Relaxed point defects in SnSiO3 (P2/c)

Each is one defect in a periodic cell, named by the atoms that it adds and removes. Nearby atoms may have rearranged, and its site needn't be the most stable one. Unless it was free, the lattice is the bulk crystal's, which may come from another functional.

Bi in place of one Sn atom (BiO72Si24Sn23, charge -1), loosely relaxed in r2SCAN:
120
Lattice="6.6861 0 -11.2013 11.4933 -6.9642 -0.0922 -11.4933 -6.9642 0.0922" pbc="T T T"
O 6.663 -6.927 -11.169
O 8.649 -8.632 -10.854
O 10.893 -10.03 -10.8
O 8.638 -1.796 -10.82
Si 3.427 -4.72 -10.662
O 10.946 -3.122 -10.732
Si 3.435 -11.72 -10.593
Sn 14.911 -8.234 -10.084
Si 7.662 -7.584 -10.078
O 12.801 -8.348 -9.971
Sn 3.441 -8.214 -9.992
Si -3.803 -7.654 -9.964
O 2.68 -6.03 -10.049
O 14.169 -6.035 -10.025
O 1.341 -8.373 -9.845
Si 11.798 -9.544 -9.532
O 3.88 -3.722 -9.464
O 3.91 -10.684 -9.44
Si 0.35 -9.561 -9.373
Sn 7.048 -10.733 -9.274
O 8.441 -6.417 -9.316
Sn 0.63 -6.077 -9.332
Sn 12.129 -6.086 -9.343
O -2.988 -6.493 -9.245
Sn 7.026 -3.806 -9.216
O 6.82 -8.538 -9.024
O 6.79 -1.58 -9.008
O 1.103 -3.823 -8.764
O 1.139 -10.796 -8.681
O 10.748 -8.874 -8.464
O -0.73 -8.885 -8.344
O 8.907 -10.802 -8.098
O 8.911 -3.835 -8.054
O 3.198 -8.539 -7.763
O 3.17 -1.593 -7.806
Sn 3.006 -10.725 -7.509
O 12.986 -6.483 -7.514
O 1.597 -6.407 -7.495
Sn 9.373 -6.085 -7.503
Sn 2.937 -3.812 -7.549
Si 9.693 -9.557 -7.415
Sn -2.094 -6.09 -7.434
O 6.149 -10.663 -7.337
Si -1.796 -9.547 -7.291
O 6.168 -3.69 -7.265
O -2.808 -8.358 -6.861
O 8.686 -8.378 -6.947
Sn 6.575 -8.235 -6.807
Si 13.842 -7.631 -6.812
O 7.345 -6.03 -6.766
Sn -4.911 -8.212 -6.704
Si 2.36 -7.573 -6.714
O -4.124 -6.015 -6.729
Si 6.617 -11.691 -6.171
Si 6.617 -4.734 -6.104
O -0.88 -3.101 -6.067
O -0.899 -10.01 -6.007
O 1.359 -8.608 -5.926
O 1.412 -1.744 -5.908
O 3.384 -13.924 -5.674
O 3.37 -6.931 -5.62
O 5.348 -12.229 -5.319
O 7.629 -10.843 -5.2
O 5.329 -5.226 -5.246
O 7.669 -3.932 -5.138
Si 0.112 -2.254 -5.071
Si 0.118 -9.171 -5.032
O 10.816 -7.92 -4.587
Si -7.17 -6.276 -4.452
Si 4.348 -6.304 -4.486
O -0.662 -7.909 -4.357
Sn 11.73 -5.851 -4.424
Sn 0.104 -5.719 -4.347
O -1.993 -5.551 -4.231
O 9.562 -5.598 -4.233
O 0.639 -10.18 -3.879
O 0.552 -3.265 -3.887
Sn 8.822 -7.781 -3.76
O 5.158 -7.47 -3.756
Si 8.557 -4.391 -3.835
Si -2.985 -4.346 -3.799
O 3.45 -12.236 -3.569
Sn 3.625 -10.068 -3.621
Sn -2.706 -7.881 -3.617
O -6.45 -7.421 -3.605
Sn 3.723 -3.144 -3.608
O 3.487 -5.391 -3.42
O -2.164 -10.08 -3.103
O -2.187 -3.096 -3.14
O -4.076 -4.976 -2.768
O 7.468 -5.041 -2.797
O 5.535 -3.193 -2.46
O 5.495 -10.099 -2.428
O -0.132 -5.365 -2.152
O -0.082 -12.231 -2.024
O 9.795 -7.435 -1.965
Sn -0.321 -3.135 -1.95
Sn -0.215 -10.04 -1.942
Sn 6.028 -7.889 -1.927
O 2.598 -10.108 -1.767
O -1.815 -7.441 -1.814
Si 6.35 -4.403 -1.781
Sn -5.525 -7.617 -1.744
Bi -9.074 -6.267 -1.695
Si -5.187 -4.398 -1.699
O 2.773 -3.303 -1.68
O -6.105 -5.633 -1.275
O 5.369 -5.619 -1.333
O 3.999 -7.924 -1.206
Sn 3.251 -5.741 -1.236
Si -0.998 -6.278 -1.089
Si 10.533 -6.282 -1.149
O -7.539 -7.935 -1.017
Si 3.189 -9.196 -0.572
Si 3.235 -2.293 -0.503
O -4.257 -10.895 -0.384
O -4.275 -3.872 -0.423
O -1.963 -5.197 -0.319
O -1.965 -12.282 -0.212
O -11.397 -6.972 0.07

Bi in place of one Sn atom (BiO72Si24Sn23, atomic moments summing to 0.7 μB), loosely relaxed in r2SCAN:
120
Lattice="6.6861 0 -11.2013 11.4933 -6.9642 -0.0922 -11.4933 -6.9642 0.0922" pbc="T T T"
O 6.65 -6.946 -11.179
O 8.627 -8.663 -10.905
O 10.93 -10.005 -10.775
O 8.626 -1.812 -10.831
Si 3.408 -4.742 -10.667
O 10.942 -3.149 -10.725
Si 3.454 -11.721 -10.611
Si 7.663 -7.603 -10.1
Sn 3.455 -8.224 -9.962
Sn 14.944 -8.225 -10.05
Si -3.801 -7.648 -9.992
O 2.684 -6.048 -10.02
O 14.186 -6.034 -10.044
O 12.836 -8.358 -9.933
O 1.354 -8.394 -9.844
O 3.931 -10.691 -9.452
Si 11.826 -9.542 -9.489
O 3.863 -3.714 -9.498
Si 0.36 -9.582 -9.376
Sn 7.018 -10.73 -9.254
O -2.934 -6.486 -9.321
O 8.463 -6.444 -9.35
Sn 0.652 -6.1 -9.279
Sn 12.144 -6.091 -9.345
Sn 7.026 -3.783 -9.244
O 6.826 -8.548 -9.035
O 6.803 -1.554 -9.011
O 1.158 -10.817 -8.689
O 1.111 -3.835 -8.726
O 10.759 -8.874 -8.44
O -0.71 -8.9 -8.341
O 8.898 -10.788 -8.083
O 8.894 -3.825 -8.065
O 3.193 -1.59 -7.767
O 3.203 -8.559 -7.748
Sn 3.026 -10.752 -7.519
O 13.004 -6.477 -7.515
O 1.579 -6.442 -7.458
Sn -2.091 -6.075 -7.473
Sn 9.371 -6.079 -7.528
Sn 2.978 -3.803 -7.547
Si 9.686 -9.543 -7.399
O 6.111 -10.667 -7.327
Si -1.799 -9.545 -7.303
O 6.131 -3.683 -7.308
O 8.683 -8.353 -6.949
O -2.794 -8.342 -6.876
Sn 6.579 -8.204 -6.816
Si 13.837 -7.628 -6.789
O -4.126 -6.008 -6.791
O 7.332 -6.012 -6.799
Sn -4.902 -8.201 -6.713
Si 2.358 -7.608 -6.694
Si 6.609 -11.709 -6.187
Si 6.588 -4.719 -6.146
O -0.917 -10.025 -6.008
O -0.913 -3.071 -6.025
O 1.368 -8.653 -5.904
O 1.397 -1.743 -5.898
O 3.338 -13.913 -5.618
O 3.357 -6.957 -5.597
O 5.374 -12.292 -5.319
O 5.305 -5.219 -5.282
O 7.617 -10.866 -5.206
O 7.618 -3.898 -5.169
Si 0.097 -9.179 -5.036
Si 0.104 -2.236 -5.043
O 10.844 -7.902 -4.507
Si 4.347 -6.297 -4.497
O -0.67 -7.9 -4.385
Si -7.179 -6.281 -4.421
Sn 0.103 -5.703 -4.36
Sn 11.643 -5.712 -4.417
O 9.522 -5.559 -4.3
O -2.009 -5.571 -4.228
O 0.572 -10.196 -3.862
Si 8.504 -4.372 -3.875
O 0.547 -3.26 -3.866
Sn 8.823 -7.817 -3.761
O 5.176 -7.452 -3.77
Si -3.011 -4.37 -3.802
Sn 3.637 -10.066 -3.658
Sn -2.709 -7.827 -3.669
O -6.502 -7.466 -3.583
Sn 3.709 -3.151 -3.649
O 3.496 -12.192 -3.546
O 3.494 -5.38 -3.425
O -2.215 -10.073 -3.118
O -2.223 -3.124 -3.124
O -4.108 -5.024 -2.778
O 7.429 -5.03 -2.831
O 5.513 -10.084 -2.485
O 5.556 -3.13 -2.434
O -0.146 -5.381 -2.159
O -0.118 -12.294 -2.111
Sn -0.364 -10.089 -1.937
Sn 6.027 -7.867 -1.936
O 9.754 -7.465 -1.948
Sn -0.356 -3.171 -1.935
Sn -5.51 -7.792 -1.8
O -1.806 -7.472 -1.844
Si 6.349 -4.387 -1.78
O 2.724 -10.287 -1.693
Si -5.208 -4.39 -1.742
O 2.808 -3.232 -1.711
O -6.21 -5.606 -1.353
O 3.953 -7.951 -1.275
O 5.351 -5.591 -1.349
Si 10.529 -6.305 -1.173
Bi -8.451 -5.783 -1.157
Sn 3.239 -5.728 -1.239
Si -1.011 -6.301 -1.1
O -7.465 -7.904 -0.892
Si 3.211 -9.215 -0.559
Si 3.251 -2.276 -0.483
O -4.246 -10.889 -0.394
O -4.331 -3.938 -0.432
O -1.952 -12.255 -0.259
O -1.995 -5.226 -0.344
O -11.414 -6.966 0.065

Bi in place of one Sn atom (BiO72Si24Sn23, charge -3), loosely relaxed in r2SCAN:
120
Lattice="6.6861 0 -11.2013 11.4933 -6.9642 -0.0922 -11.4933 -6.9642 0.0922" pbc="T T T"
O 8.726 -1.516 -10.911
O 10.894 -9.979 -10.767
O 8.589 -8.655 -10.84
O 10.893 -3.056 -10.782
Si 3.399 -11.65 -10.663
Si 3.396 -4.743 -10.619
Sn 14.937 -8.169 -10.065
Si 7.585 -7.595 -10.063
O 14.135 -5.981 -10.128
O 12.816 -8.282 -10.024
Sn 3.355 -8.153 -9.965
Si -3.882 -7.573 -10.014
O 1.253 -8.349 -9.825
O 2.697 -5.957 -9.791
O 3.926 -3.63 -9.553
O 3.817 -10.616 -9.501
Si 11.852 -9.487 -9.538
Sn 0.437 -5.903 -9.487
Si 0.273 -9.544 -9.377
O 8.466 -6.45 -9.36
Sn 12.097 -6.037 -9.377
Sn 7.059 -3.832 -9.283
Sn 7.485 -11.272 -9.249
O -3.294 -6.303 -9.247
O 6.606 -8.394 -9.063
O 6.893 -1.641 -9.056
O 1.219 -3.759 -8.876
O 1.091 -10.8 -8.736
O 10.836 -8.878 -8.417
O -0.833 -8.985 -8.32
O 8.894 -3.981 -8.064
O 9.165 -10.953 -7.954
O 3.205 -8.58 -7.765
O 3.129 -1.597 -7.785
Sn 2.989 -10.778 -7.574
O 13.054 -6.421 -7.586
Sn 3.018 -3.813 -7.629
Sn 9.319 -6.205 -7.507
O 6.325 -10.867 -7.4
Si 9.753 -9.56 -7.388
O 1.341 -6.705 -7.43
O 6.051 -3.952 -7.445
Si -1.853 -9.691 -7.245
O 8.611 -8.454 -7.134
Bi -1.035 -5.99 -7.077
Sn 6.48 -8.454 -6.995
Si 13.866 -7.556 -6.81
Sn -4.86 -8.16 -6.69
Si 2.298 -7.724 -6.687
O 7.34 -6.171 -6.733
O -2.887 -8.653 -6.639
O -4.166 -6.198 -6.45
Si 6.555 -4.859 -6.208
Si 6.676 -11.781 -6.098
O -0.849 -10.21 -6.039
O 1.45 -8.888 -5.887
O -0.923 -2.831 -5.916
O 1.42 -1.567 -5.813
O 3.449 -13.817 -5.736
O 3.269 -6.985 -5.613
O 5.259 -5.312 -5.33
O 5.334 -12.053 -5.176
O 7.732 -10.886 -5.195
O 7.531 -3.98 -5.221
Si 0.097 -9.288 -5.064
Si 0.162 -2.123 -4.951
O -0.649 -7.943 -4.578
Si 4.281 -6.336 -4.525
Si -7.143 -6.24 -4.431
Sn 0.325 -5.676 -4.44
Sn 11.602 -5.664 -4.399
O 10.928 -7.853 -4.266
O 9.475 -5.573 -4.34
O -1.859 -5.54 -4.065
Si 8.442 -4.393 -3.927
O 0.662 -3.232 -3.879
O 0.506 -10.225 -3.802
Sn 8.8 -7.841 -3.776
Sn -2.604 -7.656 -3.803
O -6.348 -7.459 -3.758
Si -2.883 -4.332 -3.785
O 5.045 -7.499 -3.748
Sn 3.639 -3.165 -3.671
Sn 3.574 -10.198 -3.62
O 3.41 -12.368 -3.469
O 3.482 -5.352 -3.464
O -2.284 -10.104 -3.157
O -2.142 -3.053 -3.119
O 7.366 -5.061 -2.877
O -3.991 -4.952 -2.762
O 5.517 -10.087 -2.465
O 5.508 -3.146 -2.515
O -0.209 -12.346 -2.142
Sn 5.967 -7.867 -1.95
Sn -5.407 -7.83 -1.955
O -1.621 -7.439 -1.962
O -0.111 -5.172 -1.984
Sn -0.492 -10.074 -1.911
O 9.47 -7.373 -1.895
Sn -0.244 -3.094 -1.918
Si -5.139 -4.375 -1.774
Si 6.294 -4.393 -1.838
O 2.703 -10.207 -1.68
O 2.715 -3.206 -1.724
O -6.105 -5.64 -1.543
O 5.289 -5.571 -1.365
Sn 3.158 -5.729 -1.262
O -7.451 -7.926 -1.192
O 3.931 -7.889 -1.185
Si 10.41 -6.298 -1.191
Si -0.972 -6.242 -1.112
Sn -8.126 -5.8 -0.944
Si 3.24 -2.187 -0.574
O -4.297 -10.852 -0.476
Si 3.153 -9.167 -0.533
O -4.355 -3.962 -0.398
O -1.968 -12.151 -0.268
O -2.091 -5.332 -0.323
O 0.003 -6.903 -0.013
O -0.13 -0.1 -0.04

Bi in place of one Sn atom (BiO72Si24Sn23, charge -2, atomic moments summing to 0.7 μB), loosely relaxed in r2SCAN:
120
Lattice="6.6861 0 -11.2013 11.4933 -6.9642 -0.0922 -11.4933 -6.9642 0.0922" pbc="T T T"
O 6.703 -6.953 -11.177
O 8.628 -8.695 -10.821
O 10.891 -2.998 -10.757
O 8.718 -1.462 -10.818
Si 3.405 -11.679 -10.686
O 10.94 -10.031 -10.733
Si 3.516 -4.762 -10.645
O 14.128 -6.021 -10.195
Sn 14.95 -8.187 -10.121
O 12.84 -8.342 -9.964
Sn 3.479 -8.232 -9.983
Si -3.99 -7.559 -10.023
Si 7.637 -7.623 -10.042
O 1.335 -8.366 -9.808
O 2.909 -6.018 -9.806
O 4.015 -3.643 -9.57
O 3.848 -10.689 -9.489
Si 11.885 -9.558 -9.481
Si 0.317 -9.542 -9.373
Sn 12.121 -6.074 -9.392
Sn 0.702 -6.029 -9.436
Sn 7.304 -11.132 -9.315
O 8.517 -6.476 -9.348
O -3.595 -6.212 -9.257
Sn 7.044 -3.819 -9.286
O 6.698 -8.431 -9.001
O 6.82 -1.639 -9.045
O 1.113 -10.82 -8.758
O 1.242 -3.817 -8.758
O 10.843 -8.934 -8.387
O -0.75 -8.969 -8.274
O 8.917 -3.968 -8.054
O 9.126 -10.975 -7.988
O 3.239 -8.561 -7.786
O 3.222 -1.567 -7.799
Sn 2.982 -10.791 -7.564
O 13.141 -6.383 -7.62
Sn 3.154 -3.772 -7.619
O 1.396 -6.609 -7.482
Sn 9.355 -6.189 -7.498
O 6.291 -10.881 -7.409
Bi -1.567 -6.141 -7.413
O 6.035 -3.972 -7.443
Si 9.785 -9.631 -7.348
Si -1.811 -9.694 -7.244
O 8.683 -8.503 -7.012
Sn 6.546 -8.413 -6.916
Si 13.907 -7.549 -6.839
O -2.821 -8.585 -6.702
Si 2.33 -7.672 -6.741
O 7.358 -6.17 -6.73
Sn -4.85 -8.202 -6.645
O -4.187 -6.209 -6.417
Si 6.553 -4.864 -6.198
Si 6.641 -11.78 -6.101
O -0.836 -10.196 -6.01
O 1.438 -8.81 -5.948
O -0.817 -3.008 -5.921
O 1.406 -1.559 -5.91
O 3.436 -13.833 -5.693
O 3.263 -6.946 -5.629
O 5.279 -5.324 -5.296
O 5.291 -12.037 -5.192
O 7.684 -10.885 -5.19
O 7.53 -3.946 -5.243
Si 0.117 -9.228 -5.079
Si 0.185 -2.106 -4.987
Sn 0.037 -5.693 -4.946
O -0.676 -7.869 -4.683
O 10.836 -7.819 -4.466
Si 4.248 -6.309 -4.506
Sn 11.527 -5.667 -4.47
Si -7.149 -6.231 -4.416
O 9.427 -5.564 -4.364
O -1.938 -5.563 -4.054
Si 8.426 -4.366 -3.937
O 0.547 -10.095 -3.786
Sn 8.749 -7.888 -3.83
Si -2.945 -4.339 -3.77
O 0.778 -3.036 -3.814
Sn -2.628 -7.684 -3.734
O 4.968 -7.494 -3.706
O -6.33 -7.408 -3.715
Sn 3.667 -10.097 -3.625
Sn 3.495 -3.146 -3.636
O 3.41 -12.338 -3.451
O 3.428 -5.335 -3.45
O -2.263 -10.091 -3.177
O -2.15 -3.068 -3.158
O 7.337 -5.001 -2.885
O -4.054 -4.958 -2.742
O 5.472 -3.089 -2.466
O 5.554 -10.047 -2.43
O -0.208 -12.364 -2.192
O -1.534 -7.481 -1.973
O 9.447 -7.374 -1.985
O 0.041 -5.251 -2.011
Sn -0.477 -10.075 -1.917
Sn -5.469 -7.849 -1.896
Sn 5.975 -7.801 -1.926
Sn -0.202 -3.181 -1.918
Si 6.276 -4.342 -1.829
O 2.791 -10.214 -1.675
Si -5.155 -4.359 -1.707
O 2.664 -3.181 -1.646
O -6.183 -5.56 -1.396
O 5.278 -5.532 -1.364
Si 10.39 -6.322 -1.26
O -7.508 -7.879 -1.176
Sn -8.267 -5.695 -1.156
Sn 3.148 -5.706 -1.23
O 3.966 -7.886 -1.121
Si -0.87 -6.266 -1.143
O -4.288 -10.835 -0.466
Si 3.217 -9.188 -0.491
Si 3.205 -2.133 -0.524
O -1.998 -5.306 -0.41
O -4.298 -3.986 -0.36
O -1.97 -12.176 -0.31
O -0.173 -0.186 -0.135

Bi in place of one Sn atom (BiO72Si24Sn23, charge +1), loosely relaxed in HSE06:
120
Lattice="6.6861 0 -11.2013 11.4933 -6.9642 -0.0922 -11.4933 -6.9642 0.0922" pbc="T T T"
O 8.631 -8.713 -10.886
O 8.623 -1.743 -10.882
O 10.953 -3.033 -10.791
O 10.94 -10.054 -10.742
Si 3.459 -11.709 -10.644
Si 3.47 -4.727 -10.633
Sn 14.93 -8.196 -10.057
Si 7.672 -7.627 -10.102
O 14.193 -6.023 -10.078
Sn 3.436 -8.19 -9.975
Si -3.816 -7.615 -10.008
O 2.692 -6.007 -10
O 12.826 -8.357 -9.925
O 1.327 -8.319 -9.846
O 3.932 -10.683 -9.485
Si 11.841 -9.55 -9.462
O 3.932 -3.715 -9.461
Si 0.344 -9.527 -9.401
O 8.485 -6.463 -9.378
O -2.953 -6.442 -9.346
Sn 0.682 -6.06 -9.255
Sn 12.165 -6.06 -9.337
Sn 6.949 -10.719 -9.211
Sn 7.004 -3.758 -9.235
O 6.818 -8.534 -9.022
O 6.818 -1.534 -9.019
O 1.154 -10.771 -8.752
O 1.151 -3.831 -8.717
O -0.733 -8.892 -8.354
O 10.757 -8.902 -8.431
O 8.874 -3.806 -8.057
O 8.852 -10.769 -8.048
O 3.189 -8.535 -7.773
O 3.205 -1.563 -7.746
Sn 3.019 -10.732 -7.558
Sn 9.357 -6.061 -7.559
O 13.046 -6.439 -7.518
Sn -2.15 -6.044 -7.473
Sn 3.03 -3.764 -7.534
Si 9.673 -9.537 -7.386
O 1.531 -6.451 -7.443
O 6.046 -10.675 -7.286
Si -1.809 -9.531 -7.303
O 6.093 -3.699 -7.308
O -2.8 -8.326 -6.867
O 8.693 -8.327 -6.945
Sn 6.596 -8.166 -6.798
Si 13.836 -7.609 -6.778
O 7.324 -6.006 -6.824
Sn -4.901 -8.197 -6.712
Si 2.339 -7.613 -6.706
O -4.192 -6.006 -6.749
Si 6.568 -4.73 -6.154
Si 6.549 -11.704 -6.144
O -0.918 -10.012 -6.016
O -0.927 -3.057 -6.01
O 1.382 -8.672 -5.903
O 1.373 -1.713 -5.91
O 3.312 -13.921 -5.56
O 3.333 -6.956 -5.615
O 5.306 -5.265 -5.279
O 5.297 -12.235 -5.235
O 7.579 -10.883 -5.173
O 7.587 -3.906 -5.174
Si 0.104 -9.185 -5.041
Si 0.099 -2.225 -5.042
O 10.84 -7.898 -4.49
Si 4.32 -6.321 -4.506
Sn 11.566 -5.721 -4.494
O -0.654 -7.897 -4.396
Si -7.162 -6.35 -4.38
Sn 0.097 -5.717 -4.381
O -2.015 -5.591 -4.253
O 9.473 -5.585 -4.324
O 0.574 -10.193 -3.865
Si 8.477 -4.388 -3.891
O 0.574 -3.239 -3.872
O 5.091 -7.504 -3.758
Si -3.002 -4.389 -3.809
Sn 8.818 -7.851 -3.747
Sn -2.665 -7.828 -3.67
Sn 3.635 -3.211 -3.671
Sn 3.701 -10.121 -3.634
O -6.38 -7.521 -3.64
O 3.49 -12.398 -3.358
O 3.473 -5.394 -3.437
O -2.218 -10.111 -3.131
O -2.205 -3.146 -3.146
O 7.4 -5.043 -2.85
O -4.066 -5.039 -2.746
O 5.552 -10.111 -2.468
O 5.54 -3.144 -2.448
O -0.115 -12.358 -2.165
O -0.148 -5.394 -2.17
Sn -0.376 -10.147 -1.956
Sn -5.439 -7.976 -1.873
Sn 6.007 -7.826 -1.938
O 9.713 -7.484 -1.932
Sn -0.349 -3.192 -1.948
O -1.804 -7.476 -1.838
Si 6.338 -4.4 -1.792
Si -5.104 -4.353 -1.701
O 2.779 -3.243 -1.724
O 2.819 -10.346 -1.64
O 5.331 -5.591 -1.362
O 3.956 -7.967 -1.233
Si 10.512 -6.316 -1.2
Sn 3.221 -5.728 -1.227
O -6.109 -5.541 -1.212
O -7.547 -7.868 -1.098
Si -0.991 -6.319 -1.099
Bi -8.192 -5.679 -1.072
Si 3.235 -9.226 -0.516
Si 3.218 -2.227 -0.547
O -4.255 -10.888 -0.422
O -4.218 -3.879 -0.419
O -1.954 -12.229 -0.311
O -1.947 -5.255 -0.297
O 0.004 -6.984 -0.01
O -11.449 -6.953 0.061

Bi in place of one Sn atom (BiO72Si24Sn23, atomic moments summing to 0.7 μB), relaxed in HSE06:
120
Lattice="6.6861 0 -11.2013 11.4933 -6.9642 -0.0922 -11.4933 -6.9642 0.0922" pbc="T T T"
O 6.653 -6.949 -11.183
O 8.627 -8.66 -10.912
O 10.93 -9.993 -10.771
O 8.622 -1.799 -10.842
Si 3.412 -4.746 -10.662
O 10.937 -3.129 -10.725
Si 3.455 -11.721 -10.61
Sn 14.935 -8.217 -10.056
Si 7.665 -7.604 -10.106
Sn 3.443 -8.223 -9.965
Si -3.806 -7.645 -9.995
O 2.686 -6.045 -10.008
O 14.191 -6.032 -10.042
O 12.833 -8.35 -9.933
O 1.349 -8.387 -9.844
O 3.925 -10.689 -9.455
Si 11.826 -9.534 -9.488
O 3.864 -3.715 -9.499
Si 0.357 -9.573 -9.376
O 8.466 -6.443 -9.363
O -2.938 -6.485 -9.329
Sn 0.659 -6.095 -9.263
Sn 12.158 -6.085 -9.338
Sn 7.022 -10.721 -9.249
Sn 7.026 -3.772 -9.234
O 6.832 -8.541 -9.036
O 6.807 -1.551 -9.013
O 1.156 -10.806 -8.695
O 1.112 -3.825 -8.732
O 10.76 -8.875 -8.439
O -0.71 -8.899 -8.34
O 8.896 -10.775 -8.076
O 8.892 -3.813 -8.06
O 3.187 -1.582 -7.766
O 3.195 -8.552 -7.747
Sn 2.974 -3.789 -7.556
Sn 3.021 -10.745 -7.526
O 13.003 -6.474 -7.509
Sn -2.103 -6.068 -7.482
Sn 9.359 -6.074 -7.543
Si 9.688 -9.535 -7.398
O 1.571 -6.443 -7.444
O 6.116 -10.67 -7.328
Si -1.796 -9.539 -7.302
O 6.129 -3.686 -7.306
O 8.688 -8.345 -6.95
O -2.787 -8.335 -6.876
Sn 6.588 -8.201 -6.812
Si 13.835 -7.624 -6.786
O -4.128 -6.009 -6.795
O 7.327 -6.011 -6.807
Sn -4.888 -8.193 -6.712
Si 2.355 -7.608 -6.689
Si 6.609 -11.712 -6.191
Si 6.583 -4.724 -6.15
O -0.913 -10.015 -6.01
O -0.91 -3.055 -6.025
O 1.371 -8.652 -5.894
O 1.399 -1.737 -5.89
O 3.338 -13.916 -5.617
O 3.356 -6.959 -5.597
O 5.372 -12.299 -5.334
O 5.299 -5.227 -5.293
O 7.615 -10.879 -5.204
O 7.61 -3.911 -5.168
Si 0.098 -9.177 -5.032
Si 0.106 -2.23 -5.038
O 10.849 -7.901 -4.496
Si 4.349 -6.304 -4.502
O -0.664 -7.899 -4.381
Si -7.174 -6.284 -4.426
Sn 0.094 -5.709 -4.366
Sn 11.628 -5.711 -4.424
O 9.513 -5.567 -4.303
O -2.012 -5.579 -4.229
O 0.564 -10.196 -3.862
Si 8.498 -4.38 -3.877
O 0.548 -3.259 -3.869
O 5.184 -7.454 -3.782
Si -3.012 -4.379 -3.805
Sn 3.632 -10.082 -3.653
Sn -2.691 -7.834 -3.658
Sn 8.833 -7.826 -3.747
O 3.504 -12.204 -3.551
O -6.494 -7.469 -3.592
Sn 3.718 -3.166 -3.632
O 3.501 -5.39 -3.429
O -2.215 -10.088 -3.124
O -2.22 -3.138 -3.13
O -4.105 -5.025 -2.778
O 7.426 -5.032 -2.833
O 5.51 -10.103 -2.476
O 5.555 -3.143 -2.431
O -0.152 -5.388 -2.159
O -0.132 -12.303 -2.114
Sn -0.365 -10.102 -1.943
Sn 6.012 -7.877 -1.949
O 9.743 -7.469 -1.934
Sn -0.358 -3.182 -1.944
Sn -5.505 -7.787 -1.811
O -1.809 -7.475 -1.833
Si 6.35 -4.394 -1.78
O 2.731 -10.292 -1.682
Si -5.202 -4.401 -1.739
O 2.806 -3.227 -1.709
O -6.205 -5.615 -1.355
O 3.949 -7.951 -1.279
O 5.356 -5.598 -1.349
Si 10.522 -6.308 -1.171
Sn 3.253 -5.734 -1.239
Si -1.012 -6.305 -1.097
Bi -8.42 -5.751 -1.111
O -7.473 -7.895 -0.902
Si 3.213 -9.212 -0.56
Si 3.247 -2.268 -0.488
O -4.242 -10.899 -0.399
O -4.324 -3.952 -0.433
O -1.95 -12.255 -0.254
O -1.99 -5.235 -0.331
O -11.422 -6.964 0.068

Bi in place of one Sn atom (BiO72Si24Sn23, charge -1), relaxed in HSE06:
120
Lattice="6.6861 0 -11.2013 11.4933 -6.9642 -0.0922 -11.4933 -6.9642 0.0922" pbc="T T T"
O 6.663 -6.929 -11.17
O 8.648 -8.623 -10.862
O 10.893 -10.015 -10.796
O 8.631 -1.785 -10.833
Si 3.432 -4.723 -10.655
O 10.941 -3.105 -10.735
Si 3.434 -11.719 -10.591
Sn 14.899 -8.226 -10.09
Si 7.665 -7.581 -10.081
O 12.798 -8.34 -9.967
Sn 3.425 -8.206 -9.993
Si -3.8 -7.645 -9.966
O 2.686 -6.027 -10.035
O 14.173 -6.034 -10.022
O 1.333 -8.365 -9.841
Si 11.797 -9.536 -9.531
O 3.885 -3.722 -9.465
O 3.903 -10.683 -9.442
Si 0.344 -9.553 -9.376
Sn 7.053 -10.722 -9.267
O 8.443 -6.412 -9.323
Sn 0.638 -6.069 -9.314
Sn 12.14 -6.079 -9.336
O -2.99 -6.487 -9.243
Sn 7.029 -3.792 -9.208
O 6.828 -8.53 -9.025
O 6.8 -1.572 -9.009
O 1.108 -3.808 -8.767
O 1.139 -10.785 -8.692
O 10.749 -8.872 -8.464
O -0.731 -8.887 -8.341
O 8.905 -10.79 -8.085
O 8.908 -3.824 -8.044
O 3.194 -8.53 -7.758
O 3.169 -1.586 -7.806
Sn 2.941 -3.8 -7.558
Sn 3.001 -10.711 -7.515
O 12.988 -6.479 -7.507
O 1.593 -6.404 -7.476
Sn 9.365 -6.077 -7.511
Si 9.695 -9.546 -7.414
Sn -2.105 -6.084 -7.437
O 6.15 -10.664 -7.336
Si -1.793 -9.54 -7.287
O 6.166 -3.692 -7.264
O -2.801 -8.352 -6.856
O 8.692 -8.367 -6.948
Sn 6.588 -8.231 -6.808
Si 13.842 -7.629 -6.812
O 7.342 -6.027 -6.773
Sn -4.896 -8.204 -6.698
Si 2.358 -7.572 -6.706
O -4.129 -6.013 -6.728
Si 6.616 -11.691 -6.172
Si 6.613 -4.737 -6.108
O -0.879 -3.081 -6.065
O -0.896 -10.001 -6.006
O 1.363 -8.607 -5.914
O 1.414 -1.737 -5.903
O 14.879 -6.961 -5.773
O 3.371 -6.936 -5.615
O 5.344 -12.226 -5.329
O 5.325 -5.233 -5.256
O 7.626 -10.849 -5.197
O 7.661 -3.944 -5.137
Si 0.117 -2.249 -5.067
Si 0.121 -9.171 -5.028
O 10.822 -7.919 -4.573
Si -7.163 -6.283 -4.464
Si 4.351 -6.308 -4.487
O -0.656 -7.909 -4.354
Sn 11.717 -5.861 -4.428
Sn 0.092 -5.726 -4.355
O -1.996 -5.552 -4.238
O 9.555 -5.606 -4.241
O 0.634 -10.181 -3.878
O 0.554 -3.264 -3.892
Sn 8.825 -7.784 -3.75
O 5.165 -7.473 -3.765
Si 8.554 -4.399 -3.84
Si -2.984 -4.349 -3.801
O 3.452 -12.26 -3.574
Sn 3.631 -10.092 -3.604
Sn -2.694 -7.891 -3.611
O -6.435 -7.424 -3.624
Sn 3.73 -3.159 -3.597
O 3.494 -5.405 -3.417
O -2.165 -10.092 -3.112
O -2.182 -3.103 -3.147
O -4.068 -4.972 -2.765
O 7.472 -5.047 -2.8
O 5.533 -3.219 -2.462
O 5.501 -10.109 -2.417
O -0.14 -5.374 -2.153
O -0.1 -12.25 -2.031
O 9.782 -7.439 -1.952
Sn -0.318 -3.149 -1.964
Sn -0.22 -10.057 -1.945
Sn 6.02 -7.899 -1.934
O 2.601 -10.093 -1.764
Sn -5.54 -7.609 -1.752
O -1.814 -7.445 -1.807
Si 6.355 -4.416 -1.782
Bi -9.106 -6.289 -1.731
Si -5.176 -4.402 -1.695
O 2.77 -3.307 -1.679
O -6.087 -5.639 -1.276
O 5.381 -5.632 -1.331
O 3.999 -7.921 -1.21
Sn 3.27 -5.746 -1.23
Si -1 -6.282 -1.086
Si 10.523 -6.287 -1.141
O -7.559 -7.938 -1.044
Si 3.191 -9.189 -0.572
Si 3.228 -2.292 -0.51
O -4.255 -10.906 -0.389
O -4.266 -3.88 -0.421
O -1.958 -5.205 -0.307
O -1.966 -12.28 -0.206
O -11.41 -6.973 0.077
